Relaxed structures from a DFT study of the aqueous cleavage of the Si-O bond of SiF3-OSi(OSiH3)3 (a cluster model of SiO2) by F⁻; 3 further explicit waters

They can include metastable forms and fragments. Learned potentials proposed many of the starting structures.

The reactants' complex (4 F, 15 H, 7 O and 5 Si atoms, charge -1, singlet), relaxed in B3LYP-D4 in a continuum of water:
31
pbc="F F F"
F 0.211 2.111 -3.104
Si 0.339 0.606 -2.632
F -1.042 -0.145 -2.829
F 1.291 -0.065 -3.725
O 1.005 0.452 -1.209
Si 1.6 -0.481 0.007
O 0.921 -1.942 0.001
Si -0.489 -2.77 0.265
O 1.523 0.314 1.405
Si 0.502 0.875 2.581
O 3.17 -0.704 -0.34
Si 4.505 -0.049 -1.047
F -1.096 -0.188 0.714
O -1.566 1.794 -0.823
O -3.397 -0.396 1.821
O -4.252 1.609 0.027
H -1.547 -2.414 -0.703
H -0.946 -2.689 1.667
H -0.117 -4.187 0.005
H 1.426 1.46 3.592
H -0.368 1.971 2.108
H -0.248 -0.205 3.253
H 5.219 0.806 -0.069
H 4.104 0.768 -2.218
H 5.385 -1.157 -1.481
H -1.354 1.038 -0.196
H -1.121 2.565 -0.442
H -3.734 -1.283 1.626
H -2.482 -0.367 1.41
H -3.359 1.779 -0.347
H -4.081 0.893 0.679

The products' complex (4 F, 15 H, 7 O and 5 Si atoms, charge -1, singlet), relaxed in B3LYP-D4 in a continuum of water:
31
pbc="F F F"
F -3.365 0.399 -3.193
Si -1.934 0.467 -2.397
F -1.134 0.706 -3.875
F -1.452 1.96 -1.92
O -0.199 -1.54 0.305
Si -0.065 -0.258 1.301
O -1.471 0.137 2.001
Si -2.736 1.187 2.113
O 0.987 -0.701 2.454
Si 1.56 -0.413 3.972
O 0.484 1.039 0.495
Si 1.564 1.706 -0.553
F -2.747 0.278 -0.928
O -1.064 -0.91 -2.08
O 2.205 -2.346 -0.915
O 1.158 -1.709 -3.388
H -3.991 0.496 1.742
H -2.828 1.627 3.527
H -2.515 2.369 1.25
H 2.43 0.787 3.957
H 2.342 -1.596 4.395
H 0.429 -0.192 4.906
H 2.933 1.568 0.004
H 1.235 3.14 -0.707
H 1.503 1.022 -1.864
H 1.408 -2.105 -0.392
H 1.657 -0.972 -3.773
H -0.31 -1.135 -2.684
H 1.632 -1.928 -2.548
H 2.893 -1.731 -0.615
H -0.609 -1.351 -0.592

An intermediate (4 F, 15 H, 7 O and 5 Si atoms, charge -1, singlet), relaxed in B3LYP-D4 in a continuum of water:
31
pbc="F F F"
F -1.978 0.753 2.509
Si -0.442 0.076 2.291
F 0.307 1.369 3.055
F 1.044 -0.717 2.021
O -0.361 0.767 0.695
Si 0.719 0.579 -0.487
O 2.187 1.156 -0.104
Si 3.462 1.165 0.933
O 0.844 -0.965 -0.988
Si 1.494 -2.451 -0.724
O 0.197 1.44 -1.769
Si -0.5 1.258 -3.248
F -0.619 -0.792 3.737
O -1.309 -1.453 1.486
O -2.718 1.653 -0.381
O -2.77 -1.073 -0.654
H 4.544 1.941 0.28
H 3.101 1.82 2.209
H 3.945 -0.211 1.192
H 1.684 -3.091 -2.048
H 2.807 -2.337 -0.047
H 0.582 -3.287 0.087
H -1.207 2.515 -3.582
H -1.46 0.128 -3.234
H 0.546 0.994 -4.266
H -2.277 -1.285 -1.462
H -1.884 1.468 0.115
H -1.857 -1.955 2.11
H -2.865 -0.087 -0.665
H -1.86 -1.306 0.649
H -3.357 1.928 0.293

An intermediate (4 F, 15 H, 7 O and 5 Si atoms, charge -1, singlet), relaxed in B3LYP-D4 in a continuum of water:
31
pbc="F F F"
F -2.487 -0.264 2.096
Si -2.314 -0.552 0.444
F -3.044 0.883 0.139
F -3.093 -1.978 0.63
O -0.667 -0.566 0.51
Si 0.652 0.318 0.77
O 1.947 -0.512 0.282
Si 2.61 -1.992 -0.022
O 0.555 1.698 -0.101
Si 0.778 3.324 0.153
O 0.819 0.724 2.328
Si 0.17 0.818 3.841
F -1.307 -2.83 -2.092
O -2.342 -0.872 -1.312
O -0.719 0.868 -2.613
O 0.721 -1.42 -3.134
H 3.378 -2.425 1.17
H 3.521 -1.862 -1.18
H 1.544 -2.977 -0.311
H -0.102 3.782 1.253
H 0.424 4.007 -1.11
H 2.194 3.586 0.501
H 1.245 1.288 4.745
H -0.3 -0.516 4.28
H -0.949 1.787 3.856
H 0.023 -2.03 -2.792
H -0.254 1.295 -1.871
H -1.844 -1.882 -1.686
H -1.865 -0.164 -1.825
H 0.831 -1.658 -4.067
H -0.126 0.123 -2.88

An intermediate (4 F, 15 H, 7 O and 5 Si atoms, charge -1, singlet), relaxed in B3LYP-D4 in a continuum of water:
31
pbc="F F F"
F -1.767 -2.99 0.142
Si -1.378 -1.434 0.462
F -2.784 -0.941 -0.374
F 0.003 -1.986 1.326
O -0.429 -0.622 -0.63
Si 1.134 -0.18 -0.663
O 1.34 0.819 -1.923
Si 0.669 1.28 -3.356
O 1.547 0.633 0.675
Si 1.873 0.523 2.286
O 2.109 -1.46 -0.866
Si 2.357 -3.051 -0.519
F -0.116 3.284 1.843
O -1.96 -0.668 1.831
O -2.197 2.077 1.481
O -2.981 1.699 -1.109
H 0.427 0.093 -4.212
H 1.616 2.201 -4.021
H -0.617 1.977 -3.109
H 2.638 1.729 2.673
H 2.693 -0.684 2.548
H 0.62 0.45 3.069
H 2.744 -3.222 0.899
H 1.142 -3.843 -0.817
H 3.467 -3.511 -1.387
H -2.117 1.117 1.695
H -1.39 -0.779 2.608
H -0.965 2.764 1.681
H -2.464 2.082 0.527
H -2.304 1.916 -1.769
H -2.914 0.729 -0.99

An intermediate (4 F, 15 H, 7 O and 5 Si atoms, charge -1, singlet), relaxed in B3LYP-D4 in a continuum of water:
31
pbc="F F F"
F -2.185 -1.261 0.683
Si -2.03 0.418 0.805
F -3.719 0.574 0.828
F -1.923 0.348 2.479
O -0.349 0.381 0.52
Si 0.819 -0.582 0.013
O 1.681 -1.165 1.27
Si 1.672 -1.186 2.919
O 0.303 -1.821 -0.897
Si -0.6 -3.192 -0.993
O 1.836 0.284 -0.935
Si 3.452 0.59 -1.101
F -0.48 3.545 -0.461
O -2.242 0.469 -1.146
O -1.934 2.215 0.812
O -0.275 1.725 -2.386
H 2.932 -1.823 3.361
H 1.595 0.197 3.449
H 0.514 -1.969 3.412
H -0.818 -3.786 0.346
H 0.167 -4.155 -1.821
H -1.891 -2.92 -1.662
H 3.982 1.198 0.142
H 4.181 -0.67 -1.384
H 3.606 1.53 -2.233
H -3.09 0.828 -1.451
H -2.797 2.651 0.868
H -0.268 2.498 -1.769
H -1.173 2.898 0.155
H 0.546 1.248 -2.163
H -1.51 0.934 -1.663

An intermediate (4 F, 15 H, 7 O and 5 Si atoms, charge -1, singlet), relaxed in B3LYP-D4 in a continuum of water:
31
pbc="F F F"
F 0.498 2.962 0.859
Si -0.294 2.222 -0.427
F -1.761 2.312 0.416
F -0.618 3.66 -1.236
O -0.043 0.514 0.563
Si -0.762 -0.941 0.239
O -2.36 -0.8 0.266
Si -3.8 -0.006 0.349
O -0.254 -1.535 -1.177
Si -0.257 -1.382 -2.819
O -0.292 -1.954 1.41
Si 0.837 -3.043 1.921
F -1.061 1.255 -1.601
O 1.247 1.968 -1.188
O 3.499 1.605 0.179
O 2.029 0.366 2.043
H -4.003 0.852 -0.836
H -3.89 0.784 1.597
H -4.851 -1.052 0.37
H 0.155 -2.696 -3.367
H 0.723 -0.357 -3.245
H -1.609 -1.046 -3.317
H 1.175 -2.742 3.33
H 2.05 -2.954 1.075
H 0.262 -4.405 1.826
H 4.07 1.011 -0.331
H 1.976 0.916 2.839
H 1.188 1.437 -1.994
H 2.683 1.74 -0.386
H 0.77 0.493 1.196
H 2.69 0.815 1.447

An intermediate (4 F, 15 H, 7 O and 5 Si atoms, charge -1, singlet), relaxed in B3LYP-D4 in a continuum of water:
31
pbc="F F F"
F 1.851 1.825 -0.288
Si 1.691 0.532 -1.379
F 3.343 0.644 -1.743
F 1.285 1.537 -2.663
O 0.067 0.24 -0.916
Si -0.935 0.8 0.199
O -2.358 0.016 0.068
Si -3.108 -1.243 -0.68
O -0.372 0.593 1.713
Si -0.39 -0.319 3.077
O -1.248 2.388 0.014
Si -0.577 3.881 0.179
F 0.214 -2.801 -1.946
O 2.279 -0.608 0.125
O 1.622 -0.958 -2.349
O 0.488 -2.444 0.693
H -4.567 -1.07 -0.492
H -2.791 -1.248 -2.128
H -2.682 -2.527 -0.076
H 0.937 -0.944 3.282
H -0.68 0.576 4.225
H -1.439 -1.363 3.002
H 0.158 4.262 -1.049
H 0.332 3.927 1.348
H -1.689 4.84 0.39
H 1.609 -1.311 0.403
H 2.481 -1.248 -2.689
H 0.848 -3.23 1.131
H 0.862 -1.939 -2.14
H 0.293 -2.722 -0.232
H 2.478 -0.087 0.92

An intermediate (4 F, 15 H, 7 O and 5 Si atoms, charge -1, singlet), relaxed in B3LYP-D4 in a continuum of water:
31
pbc="F F F"
F -2.294 -0.321 2.24
Si -0.938 0.688 2.06
F -0.146 -0.215 3.174
F -1.853 1.946 2.55
O -0.798 0.265 0.471
Si 0.357 0.452 -0.654
O -0.012 -0.535 -1.895
Si -0.337 -0.439 -3.518
O 0.393 1.974 -1.209
Si 0.153 3.558 -0.807
O 1.806 0.008 -0.092
Si 3.076 0.409 0.879
F 0.401 1.729 1.969
O -0.44 -3.046 -0.426
O 0.969 -2.762 1.968
O -2.937 -2.411 0.563
H -0.625 -1.813 -3.981
H -1.51 0.438 -3.741
H 0.841 0.108 -4.231
H -1.098 3.697 -0.027
H 0.043 4.317 -2.073
H 1.301 4.061 -0.02
H 4.271 -0.278 0.337
H 3.293 1.874 0.855
H 2.834 -0.049 2.264
H -1.356 -2.841 -0.118
H -0.233 -2.329 -1.051
H 0.635 -1.963 2.404
H 0.479 -2.811 1.114
H -2.747 -1.633 1.127
H -3.528 -2.079 -0.129

An intermediate (4 F, 15 H, 7 O and 5 Si atoms, charge -1, singlet), relaxed in B3LYP-D4 in a continuum of water:
31
pbc="F F F"
F 0.684 -1.459 1.589
Si -0.19 -0.172 2.333
F -1.55 -1.182 2.505
F 0.337 -0.664 3.88
O -0.811 0.277 0.65
Si -0.588 -0.551 -0.725
O -1.42 0.247 -1.881
Si -1.233 0.878 -3.39
O 0.965 -0.571 -1.216
Si 2.524 -0.985 -0.912
O -1.173 -2.062 -0.667
Si -0.927 -3.61 -0.168
F -1.063 1.137 2.965
O 1.195 0.906 2.148
O -1.431 2.654 0.482
O 0.76 3.371 1.451
H -0.266 2.002 -3.356
H -0.742 -0.162 -4.327
H -2.555 1.371 -3.838
H 3.304 -0.67 -2.133
H 3.07 -0.19 0.215
H 2.648 -2.427 -0.608
H 0.512 -3.956 -0.215
H -1.453 -3.819 1.199
H -1.666 -4.489 -1.106
H 1.012 2.424 1.722
H 1.945 0.484 1.709
H -1.221 1.587 0.525
H -1.552 2.911 -0.448
H 1.414 3.642 0.789
H -0.532 3.081 0.825

A reactant or product on its own (3 F, 9 H, 4 O and 5 Si atoms, singlet), relaxed in B3LYP-D4 in a continuum of water:
21
pbc="F F F"
F -1.234 0.571 3.24
Si 0.135 0.261 2.51
F 1.061 1.532 2.694
F 0.82 -0.93 3.297
O -0.087 -0.101 0.993
Si -0.043 -0.088 -0.649
O -0.627 1.321 -1.163
Si -1.271 2.797 -0.791
O 1.485 -0.266 -1.119
Si 3.072 -0.45 -0.695
O -0.945 -1.302 -1.184
Si -1.932 -2.596 -0.898
H -2.65 2.862 -1.323
H -0.432 3.845 -1.413
H -1.283 2.957 0.684
H 3.536 -1.778 -1.153
H 3.189 -0.346 0.78
H 3.858 0.62 -1.348
H -3.249 -2.328 -1.519
H -2.084 -2.783 0.564
H -1.317 -3.797 -1.507
